Relaxed surfaces of ZnSnN2La6 (Fm-3m)

Miller indices refer to the conventional cell with roughly a = 10.2 Å. A slab's termination, or an adsorbate's site, needn't be the most stable one. Unless it was free, the lattice is the bulk crystal's, which may come from another functional.

A (100) slab (12 La, 4 N, 2 Sn and 2 Zn atoms), relaxed in r2SCAN with the first 10 atoms held:
20
Lattice="7.213 0 0 0 7.213 0 0 0 23.2906" pbc="T T F"
N 3.607 0 10.37
La 1.803 1.803 10.37
La 5.41 1.803 10.37
N 0 3.607 10.37
La 1.803 5.41 10.37
La 5.41 5.41 10.37
Sn 0 0 12.92
La 3.607 0 12.92
La 0 3.607 12.92
Zn 3.607 3.607 12.92
La 3.607 0 7.925
La 0 3.607 7.925
Sn 3.607 3.607 8.088
Zn 0 0 8.438
N 3.607 0 15.36
N 0 3.607 15.36
La 1.8 1.8 15.545
La 5.413 1.8 15.545
La 1.8 5.413 15.545
La 5.413 5.413 15.545

A (100) slab (12 La, 4 N, 2 Sn and 2 Zn atoms), relaxed in r2SCAN with the first 10 atoms held:
20
Lattice="7.213 0 0 0 7.213 0 0 0 23.2906" pbc="T T F"
La 1.8 1.8 6.496
La 5.413 1.8 6.496
La 1.8 5.413 6.496
La 5.413 5.413 6.496
N 3.607 0 6.681
N 0 3.607 6.681
Sn 0 0 9.12
La 3.607 0 9.12
La 0 3.607 9.12
Zn 3.607 3.607 9.12
La 1.788 1.788 11.656
La 5.425 1.788 11.656
La 1.788 5.425 11.656
La 5.425 5.425 11.656
N 3.607 0 11.863
N 0 3.607 11.863
Zn 0 0 13.609
Sn 3.607 3.607 13.951
La 3.607 0 14.19
La 0 3.607 14.19

A (100) slab with H added as an adsorbate (1 H, 12 La, 4 N, 2 Sn and 2 Zn atoms), relaxed in r2SCAN with the first 10 atoms held:
21
Lattice="7.213 0 0 0 7.213 0 0 0 23.2906" pbc="T T F"
La 3.607 0 6.675
La 0 3.607 6.675
Sn 3.607 3.607 6.838
Zn 0 0 7.188
N 3.607 0 9.12
La 1.803 1.803 9.12
La 5.41 1.803 9.12
N 0 3.607 9.12
La 1.803 5.41 9.12
La 5.41 5.41 9.12
La 3.61 0.006 11.681
La 0.006 3.61 11.681
Zn 3.605 3.605 11.786
Sn 7.211 7.211 11.876
La 5.279 1.94 14.197
N 7.203 3.6 14.154
La 1.94 5.279 14.197
N 3.6 7.203 14.154
La 1.719 1.719 14.411
La 5.497 5.497 14.404
H 3.601 3.601 15.273

A (100) slab with H added as an adsorbate (1 H, 12 La, 4 N, 2 Sn and 2 Zn atoms), relaxed in r2SCAN with the first 10 atoms held:
21
Lattice="7.213 0 0 0 7.213 0 0 0 23.2906" pbc="T T F"
La 3.607 0 6.675
La 0 3.607 6.675
Sn 3.607 3.607 6.838
Zn 0 0 7.188
N 3.607 0 9.12
La 1.803 1.803 9.12
La 5.41 1.803 9.12
N 0 3.607 9.12
La 1.803 5.41 9.12
La 5.41 5.41 9.12
La 3.606 0 11.679
La 0.001 3.607 11.679
Zn 3.606 3.607 11.836
Sn 0 0 11.869
N 3.605 0 14.148
N 7.212 3.607 14.147
La 1.825 1.825 14.304
La 5.388 1.825 14.302
La 1.825 5.388 14.304
La 5.388 5.388 14.302
H 3.608 3.607 15.26

A (100) slab (12 La, 4 N, 2 Sn and 2 Zn atoms), relaxed in r2SCAN with the first 10 atoms held:
20
Lattice="7.213 0 0 0 7.213 0 0 0 23.2906" pbc="T T F"
La 3.607 0 6.675
La 0 3.607 6.675
Sn 3.607 3.607 6.838
Zn 0 0 7.188
N 3.607 0 9.12
La 1.803 1.803 9.12
La 5.41 1.803 9.12
N 0 3.607 9.12
La 1.803 5.41 9.12
La 5.41 5.41 9.12
La 7.209 3.606 11.686
La 3.606 7.209 11.686
Sn 0.001 0.001 11.831
Zn 3.61 3.61 11.773
N 3.619 0.011 14.143
N 0.011 3.619 14.143
La 1.993 1.993 14.168
La 5.225 5.225 14.177
La 5.578 1.63 14.454
La 1.63 5.578 14.454

A (100) slab with N added as an adsorbate (12 La, 5 N, 2 Sn and 2 Zn atoms), relaxed in r2SCAN with the first 10 atoms held:
21
Lattice="7.213 0 0 0 7.213 0 0 0 23.2906" pbc="T T F"
La 3.607 0 6.675
La 0 3.607 6.675
Sn 3.607 3.607 6.838
Zn 0 0 7.188
N 3.607 0 9.12
La 1.803 1.803 9.12
La 5.41 1.803 9.12
N 0 3.607 9.12
La 1.803 5.41 9.12
La 5.41 5.41 9.12
Zn 3.608 3.606 11.517
La 3.607 0.001 11.717
La 0 3.607 11.717
Sn 0 0 11.879
N 3.607 0 14.105
N 0.002 3.607 14.104
La 5.338 5.339 14.449
La 1.877 1.877 14.45
La 5.338 1.877 14.453
La 1.877 5.339 14.45
N 3.606 3.607 14.764

A (100) slab with N added as an adsorbate (12 La, 5 N, 2 Sn and 2 Zn atoms), relaxed in r2SCAN with the first 10 atoms held:
21
Lattice="7.213 0 0 0 7.213 0 0 0 23.2906" pbc="T T F"
La 3.607 0 6.675
La 0 3.607 6.675
Sn 3.607 3.607 6.838
Zn 0 0 7.188
N 3.607 0 9.12
La 1.803 1.803 9.12
La 5.41 1.803 9.12
N 0 3.607 9.12
La 1.803 5.41 9.12
La 5.41 5.41 9.12
Zn 3.59 3.587 11.618
Sn 0.037 0.039 11.701
La 7.095 3.621 11.777
La 3.614 7.115 11.779
N 3.637 0.063 14.137
N 0.107 3.613 14.132
La 2.12 2.137 14.174
La 5.741 1.368 14.635
La 5.113 5.146 14.571
La 1.357 5.743 14.63
N 6.634 6.644 15.32

A (100) slab (12 La, 4 N, 2 Sn and 2 Zn atoms), relaxed in r2SCAN with the first 10 atoms held:
20
Lattice="7.213 0 0 0 7.213 0 0 0 23.2906" pbc="T T F"
La 3.607 0 6.675
La 0 3.607 6.675
Sn 3.607 3.607 6.838
Zn 0 0 7.188
N 3.607 0 9.12
La 1.803 1.803 9.12
La 5.41 1.803 9.12
N 0 3.607 9.12
La 1.803 5.41 9.12
La 5.41 5.41 9.12
La 3.606 0 11.686
La 0 3.607 11.686
Sn 0 0 11.833
Zn 3.607 3.607 11.884
N 3.607 0 14.132
N 0.001 3.606 14.132
La 1.795 1.795 14.329
La 5.402 1.812 14.329
La 1.812 5.401 14.332
La 5.419 5.418 14.329
